Relaxed structures from a DFT study of an interstitial O2 molecule in amorphous In-Ga-Zn oxide (In:Ga:Zn = 2:1:2)

They can include metastable forms and reference structures, such as a clean host or a free molecule. Learned potentials proposed many of the starting structures, and made any amorphous part.

A periodic cell (Ga14In28O93Zn28, charge -2), relaxed in HSE06:
163
Lattice="12.7405 0 0 0 12.7405 0 0 0 12.7405" pbc="T T T"
O 6.026 7.33 0.109
Ga 3.192 1.488 0.249
O 2.162 12.667 0.314
Ga 8.068 11.795 0.373
O 1.315 9.646 0.525
O 11.892 11.989 0.639
In 1.656 4.854 0.679
In 11.011 5.386 0.716
O 12.545 3.7 0.8
O 3.043 3.251 0.907
O 0.38 6.515 1.009
O 9.766 7.276 1.014
Zn 4.284 7.764 0.986
O 10.11 1.863 1.279
In 4.847 4.352 1.323
In 7.768 6.507 1.265
O 7.734 0.552 1.419
Ga 8.284 2.491 1.379
O 3.445 6.031 1.361
O 9.403 10.959 1.399
O 9.128 4.579 1.579
In 5.728 0.687 1.926
O 6.279 2.759 1.903
In 0.241 10.707 1.973
O 7.621 8.544 2.114
In 10.318 0.043 2.199
In 9.65 9.009 2.194
O 3.665 1.098 2.285
O 6.418 5.455 2.374
O 11.783 9.003 2.46
O 4.492 8.62 2.709
O 11.443 5.31 2.837
In 12.604 3.508 2.933
Zn 0.018 7.068 2.854
O 1.719 4.452 3.008
O 5.294 11.654 3.023
Zn 3.328 12.119 3.134
Ga 9.793 4.264 3.318
O 1.907 10.82 3.311
O 11.775 11.825 3.341
O 8.272 2.998 3.417
Ga 6.56 3.913 3.413
In 6.252 9.421 3.369
In 2.897 2.639 3.506
O 4.486 4.011 3.459
In 3.152 5.916 3.472
Zn 2.85 9.111 3.523
O 0.964 1.874 3.643
O 1.815 7.493 3.643
O 9.134 0.054 3.94
O 10.934 2.869 3.963
Zn 0.057 0.347 4.219
O 9.607 9.195 4.332
Zn 11.579 9.239 4.498
O 9.503 5.476 4.727
O 12.228 7.348 4.729
Zn 9.007 11.059 4.678
O 7.046 10.67 4.848
O 6.087 1.386 4.925
In 8.194 1.495 4.988
O 6.624 7.957 5.018
O 3.422 12.478 5.092
O 6.626 4.299 5.229
In 5.497 12.101 5.271
O 3.832 6.062 5.361
Ga 11.114 6.109 5.436
Zn 1.173 7.898 5.612
O 2.878 9.187 5.625
O 3.106 2.691 5.71
O 0.134 9.902 5.738
In 1.987 11.1 5.725
In 8.569 7.985 5.845
Zn 11.089 2.983 5.878
In 5.81 6.185 5.978
O 0.565 12.696 6.001
In 5.183 2.929 6.097
O 12.099 4.754 6.115
Zn 8.515 4.609 6.204
O 9.166 2.69 6.326
O 9.977 11.312 6.4
Zn 6.169 9.317 6.516
O 10.357 7.35 6.596
In 1.623 1.618 6.717
Zn 3.012 5.238 6.87
O 7.715 6.257 6.946
O 5.063 10.786 6.865
O 7.39 12.664 7.006
O 12.422 2.427 7.177
Ga 3.326 8.454 7.244
In 11.875 11.046 7.176
O 2.013 7.175 7.343
O 5.079 7.721 7.314
O 7.953 9.41 7.336
O 4.93 4.627 7.396
Ga 8.476 11.214 7.421
O 6.608 2.578 7.724
Ga 12.718 4.335 7.828
O 2.096 11.162 7.823
O 9.906 4.402 7.951
O 1.821 4.494 8.113
O 4.61 0.517 8.285
Ga 6.402 0.82 8.305
Zn 8.709 2.824 8.353
In 11.045 7.56 8.487
O 11.861 9.421 8.538
In 4.018 11.21 8.588
O 1.783 1.353 8.75
O 12.437 6.074 8.819
O 12.041 12.336 8.754
Ga 5.996 4.099 8.887
Zn 8.118 6.34 8.873
O 3.684 9.128 8.943
O 9.846 5.403 8.982
In 11.697 1.57 9.111
Zn 1.224 12.26 9.14
Ga 5.163 7.546 9.166
O 8.728 11.215 9.224
O 9.628 1.409 9.306
In 1.698 6.263 9.432
Zn 3.555 1.58 9.544
O 12.316 3.547 9.527
O 6.271 5.999 9.462
O 9.268 7.824 9.563
Zn 8.109 9.422 9.656
O 7.697 3.826 9.765
O 4.876 3.065 9.93
O 3.723 6.669 10.024
O 6.251 8.786 9.992
Ga 8.732 0.057 10.148
O 6.908 0.533 10.088
Zn 12.726 9.794 10.158
Zn 11.344 5.055 10.329
O 1.211 8.091 10.616
O 3.985 11.654 10.635
Zn 1.033 2.934 10.72
Zn 3.125 8.426 10.723
O 1.038 11.269 10.818
Zn 3.594 4.085 11.082
O 12.373 1.524 11.242
O 2.722 2.133 11.245
O 1.799 4.836 11.233
Zn 5.563 12.45 11.335
Ga 8.578 4.161 11.38
Zn 6.209 6.018 11.423
Zn 6.033 2.602 11.585
O 11.393 6.541 11.645
In 9.67 7.782 11.649
O 10.373 4.006 11.73
O 11.353 9.312 11.672
O 8.36 9.377 11.762
O 9.28 12.304 11.805
O 8.178 5.931 11.864
In 6.277 9.237 12.038
O 5.26 4.462 12.07
In 2.679 10.863 12.133
Zn 0.406 12.733 12.092
O 7.798 2.817 12.34
O 4.023 9.175 12.27
Zn 10.611 10.947 12.309
In 0.16 8.061 12.436
O 5.038 1.148 12.599
Zn 11.241 2.419 12.551
O 6.402 11.232 12.64
